Relaxed structures: Cmmm BiTi8O7(010) on Pna21 ZnCl2(100)

2 cells of BiTi8O7(010) on 1 of ZnCl2(100), with [001] along [001]; the film is strained by +0.5% and −3.4% in the plane and +1.5% along its normal. The learned potential PET-MAD placed the film on the substrate, for up to three pairs of terminations. DFT then relaxed up to 6 Å on each side of the interface, with the rest of the substrate held and the rest of the film rigid, and the same atoms of each slab alone.

The interface (4 Bi, 24 Cl, 28 O, 32 Ti and 12 Zn atoms), relaxed in r2SCAN+rVV10:
100
Lattice="6.0558 0 0 0 7.5307 0 0 0 48" pbc="T T F"
Cl 0.746 0.557 6.729
Cl 0.758 4.415 6.765
Cl 3.817 2.491 7.546
Zn 2.848 4.453 7.463
Zn 0.098 2.361 7.669
Cl 3.813 6.365 7.934
Cl 0.699 2.779 9.883
Zn 3.049 6.632 10.074
Cl 0.783 6.559 10.153
Cl 3.819 0.979 11.027
Zn 0.059 0.975 11.083
Cl 3.773 4.709 11.073
Cl 0.754 0.96 13.24
Zn 3.016 4.705 13.211
Cl 0.743 4.718 13.286
Cl 3.771 2.813 14.215
Zn 6.044 2.826 14.29
Cl 3.781 6.571 14.261
Cl 0.754 2.805 16.424
Zn 3.016 6.591 16.395
Cl 0.743 6.578 16.47
Cl 3.771 0.953 17.398
Cl 3.781 4.725 17.445
Zn 6.044 0.939 17.474
Cl 0.751 0.951 19.606
Cl 0.749 4.71 19.591
Zn 3.019 4.7 19.581
Zn 0.004 2.833 20.636
Cl 3.786 2.835 20.63
Cl 3.807 6.572 20.604
Cl 0.836 2.889 22.73
Zn 3.052 6.491 22.727
Cl 0.817 6.542 22.859
Cl 3.913 0.777 23.859
Cl 3.957 4.845 23.959
Zn 0.534 1.058 24.102
O 2.356 6.535 26.329
Ti 3.96 0.342 26.438
Bi 2.359 2.779 26.383
O 5.454 6.512 26.383
Bi 5.384 2.812 26.51
Ti 3.883 5.249 26.467
Ti 0.903 0.262 26.554
Ti 0.854 5.138 26.617
O 3.885 0.378 28.447
O 0.854 0.418 28.521
O 0.865 5.307 28.515
O 3.877 5.31 28.474
Ti 2.383 1.458 29.339
Ti 5.394 1.457 29.346
Ti 2.385 4.221 29.333
Ti 5.39 4.225 29.332
O 0.862 2.839 29.496
O 3.885 2.836 29.487
Ti 3.89 6.611 29.939
Ti 0.864 6.617 29.969
Ti 0.861 2.843 31.476
Ti 3.889 2.843 31.476
O 0.861 6.611 31.925
O 3.889 6.611 31.925
Ti 2.375 0.49 32.061
Ti 5.403 0.49 32.061
Ti 2.375 5.203 32.057
Ti 5.403 5.203 32.057
O 0.859 4.184 32.95
O 3.887 4.184 32.95
O 0.863 1.507 32.955
O 3.891 1.507 32.955
Ti 0.865 1.553 34.972
Ti 3.893 1.553 34.972
O 2.376 2.845 34.965
O 5.404 2.845 34.965
Ti 0.859 4.138 34.963
Ti 3.887 4.138 34.963
Bi 2.375 6.612 34.966
Bi 5.403 6.612 34.966
O 0.865 1.5 36.974
O 3.893 1.5 36.974
O 0.865 4.201 36.97
O 3.893 4.201 36.97
Ti 2.378 0.476 37.888
Ti 5.406 0.476 37.888
Ti 2.38 5.223 37.885
Ti 5.408 5.223 37.885
O 0.863 6.615 38.023
O 3.891 6.615 38.023
Ti 0.862 2.852 38.407
Ti 3.89 2.852 38.407
Ti 0.864 6.611 40.037
Ti 3.892 6.611 40.037
O 0.863 2.848 40.382
O 3.891 2.848 40.382
Ti 2.375 1.407 40.505
Ti 5.403 1.407 40.505
Ti 2.382 4.287 40.509
Ti 5.41 4.287 40.509
O 0.861 0.501 41.32
O 3.889 0.501 41.32
O 0.867 5.189 41.324
O 3.895 5.189 41.324

The strained slab of Cmmm BiTi8O7(010) alone (4 Bi, 28 O and 32 Ti atoms), relaxed in r2SCAN+rVV10:
64
Lattice="6.0558 0 0 0 7.5307 0 0 0 28.8" pbc="T T F"
Bi 5.442 2.812 6.68
O 2.414 6.577 7.144
O 5.442 6.577 7.104
Bi 2.414 2.812 7.242
Ti 0.895 0.357 7.517
Ti 3.933 0.357 7.516
Ti 0.895 5.267 7.519
Ti 3.934 5.267 7.519
O 0.878 0.359 9.419
O 3.95 0.359 9.419
O 0.879 5.27 9.421
O 3.949 5.27 9.421
Ti 2.414 1.44 10.265
Ti 5.442 1.409 10.305
Ti 2.414 4.189 10.267
Ti 5.442 4.221 10.307
O 0.862 2.814 10.384
O 3.966 2.814 10.384
Ti 0.934 6.582 10.904
Ti 3.894 6.582 10.904
Ti 0.9 2.809 12.411
Ti 3.928 2.809 12.411
O 0.9 6.578 12.861
O 3.928 6.578 12.861
Ti 2.414 0.456 12.996
Ti 5.442 0.456 12.996
Ti 2.414 5.17 12.992
Ti 5.442 5.17 12.992
O 0.902 1.474 13.889
O 3.93 1.474 13.889
O 0.898 4.151 13.885
O 3.926 4.151 13.885
Ti 0.904 1.519 15.907
Ti 3.932 1.519 15.907
O 2.415 2.812 15.9
O 5.443 2.812 15.9
Ti 0.898 4.105 15.898
Ti 3.926 4.105 15.898
Bi 2.414 6.578 15.901
Bi 5.442 6.578 15.901
O 0.904 1.467 17.909
O 3.932 1.467 17.909
O 0.904 4.167 17.905
O 3.932 4.167 17.905
Ti 2.417 0.443 18.823
Ti 5.445 0.443 18.823
Ti 2.419 5.189 18.82
Ti 5.447 5.189 18.82
O 0.902 6.582 18.958
O 3.93 6.582 18.958
Ti 0.901 2.819 19.342
Ti 3.929 2.819 19.342
Ti 0.903 6.577 20.972
Ti 3.931 6.577 20.972
O 0.902 2.814 21.317
O 3.93 2.814 21.317
Ti 2.414 1.374 21.44
Ti 5.442 1.374 21.44
Ti 2.421 4.253 21.444
Ti 5.449 4.253 21.444
O 0.9 0.467 22.255
O 3.928 0.467 22.255
O 0.906 5.156 22.259
O 3.934 5.156 22.259

The interface (4 Bi, 24 Cl, 28 O, 32 Ti and 12 Zn atoms), relaxed in r2SCAN+rVV10:
100
Lattice="6.0558 0 0 0 7.5307 0 0 0 48" pbc="T T F"
Cl 0.746 0.557 6.821
Cl 0.758 4.415 6.857
Cl 3.817 2.491 7.638
Zn 2.848 4.453 7.555
Zn 0.098 2.361 7.761
Cl 3.813 6.365 8.026
Cl 0.699 2.779 9.975
Cl 0.783 6.559 10.245
Zn 3.049 6.632 10.166
Cl 3.819 0.979 11.119
Zn 0.059 0.975 11.175
Cl 3.773 4.709 11.165
Cl 0.754 0.96 13.332
Zn 3.016 4.705 13.303
Cl 0.743 4.718 13.378
Cl 3.771 2.813 14.307
Zn 6.044 2.826 14.382
Cl 3.781 6.571 14.353
Cl 0.754 2.805 16.516
Zn 3.016 6.591 16.487
Cl 0.743 6.578 16.562
Cl 3.771 0.953 17.491
Cl 3.781 4.725 17.536
Zn 6.044 0.939 17.566
Zn 2.97 4.703 19.647
Cl 0.728 0.95 19.722
Cl 0.706 4.712 19.794
Cl 3.756 2.798 20.565
Zn 6.018 2.808 20.797
Cl 3.74 6.507 20.776
Zn 2.89 6.714 22.866
Cl 0.696 2.814 22.955
Cl 0.665 6.648 23.166
Cl 3.634 1.238 23.414
Zn 5.769 1.087 24.125
Cl 3.85 5.111 24.235
O 5.453 0 25.833
O 5.435 2.61 25.838
O 2.321 2.654 25.902
O 2.322 7.476 25.903
Ti 3.871 3.639 26.548
Ti 3.872 6.476 26.552
Ti 0.846 3.605 26.669
O 5.45 5.064 26.744
Ti 0.859 6.513 26.685
O 2.298 5.063 26.77
Ti 2.416 1.3 27.245
Ti 5.333 1.308 27.284
Ti 2.391 5.06 28.742
Ti 5.357 5.06 28.734
O 2.337 1.299 29.238
O 5.408 1.299 29.254
Ti 0.847 2.705 29.338
Ti 0.848 7.425 29.334
Ti 3.868 2.692 29.376
Ti 3.869 7.44 29.376
O 2.348 3.751 30.233
O 5.395 3.75 30.226
O 2.348 6.377 30.228
O 5.396 6.377 30.221
Bi 0.842 1.302 32.223
Bi 3.87 1.302 32.223
Ti 2.361 3.774 32.229
Ti 5.389 3.774 32.229
O 0.843 5.066 32.222
O 3.871 5.066 32.222
Ti 2.354 6.359 32.22
Ti 5.382 6.359 32.22
O 2.358 3.729 34.241
O 5.386 3.729 34.241
O 2.356 6.407 34.238
O 5.383 6.407 34.238
Ti 0.843 2.707 35.134
Ti 3.871 2.707 35.134
Ti 0.842 7.428 35.128
Ti 3.87 7.428 35.128
O 2.357 1.302 35.264
O 5.384 1.302 35.264
Ti 2.357 5.069 35.714
Ti 5.384 5.069 35.714
Ti 2.356 1.294 37.232
Ti 5.384 1.294 37.232
O 2.355 5.063 37.709
O 5.383 5.063 37.709
Ti 0.842 3.677 37.806
Ti 3.87 3.677 37.806
Ti 0.843 6.448 37.81
Ti 3.871 6.448 37.81
O 2.355 2.627 38.7
O 5.383 2.627 38.7
O 2.358 7.496 38.705
O 5.386 7.496 38.705
Ti 2.353 2.611 40.589
Ti 5.381 2.611 40.589
Ti 2.356 7.495 40.595
Ti 5.384 7.495 40.595
O 0.84 1.289 40.881
O 3.868 1.289 40.881
Bi 0.846 5.053 41.148
Bi 3.873 5.053 41.148

The strained slab of Cmmm BiTi8O7(010) alone (4 Bi, 28 O and 32 Ti atoms), relaxed in r2SCAN+rVV10:
64
Lattice="6.0558 0 0 0 7.5307 0 0 0 28.8" pbc="T T F"
O 2.339 2.705 6.792
O 5.367 2.705 6.792
O 2.339 7.483 6.794
O 5.367 7.483 6.794
Ti 0.825 3.646 7.57
Ti 3.853 3.646 7.57
O 2.339 5.094 7.615
O 5.368 5.094 7.615
Ti 0.825 6.542 7.571
Ti 3.853 6.542 7.571
Ti 2.339 1.33 8.119
Ti 5.367 1.33 8.119
Ti 2.339 5.09 9.634
Ti 5.367 5.09 9.634
O 2.339 1.327 10.104
O 5.367 1.327 10.104
Ti 0.825 2.729 10.24
Ti 3.853 2.729 10.24
Ti 0.825 7.457 10.238
Ti 3.853 7.457 10.238
O 2.34 3.77 11.117
O 5.367 3.77 11.117
O 2.339 6.413 11.114
O 5.367 6.413 11.114
Bi 0.825 1.327 13.116
Bi 3.853 1.327 13.116
Ti 2.344 3.799 13.122
Ti 5.371 3.799 13.122
O 0.826 5.092 13.115
O 3.854 5.092 13.115
Ti 2.337 6.385 13.114
Ti 5.365 6.385 13.114
O 2.34 3.755 15.135
O 5.368 3.755 15.135
O 2.338 6.432 15.131
O 5.366 6.432 15.131
Ti 0.826 2.732 16.027
Ti 3.854 2.732 16.027
Ti 0.825 7.453 16.021
Ti 3.853 7.453 16.021
O 2.339 1.327 16.157
O 5.367 1.327 16.157
Ti 2.339 5.095 16.608
Ti 5.367 5.095 16.608
Ti 2.339 1.319 18.125
Ti 5.367 1.319 18.125
O 2.338 5.088 18.602
O 5.365 5.088 18.602
Ti 0.825 3.702 18.7
Ti 3.853 3.702 18.7
Ti 0.826 6.473 18.703
Ti 3.854 6.473 18.703
O 2.338 2.652 19.593
O 5.365 2.652 19.593
O 2.341 7.521 19.598
O 5.369 7.521 19.598
Ti 2.336 2.636 21.482
Ti 5.364 2.636 21.482
Ti 2.339 7.521 21.488
Ti 5.367 7.521 21.488
O 0.823 1.314 21.774
O 3.851 1.314 21.774
Bi 0.828 5.079 22.042
Bi 3.856 5.079 22.042
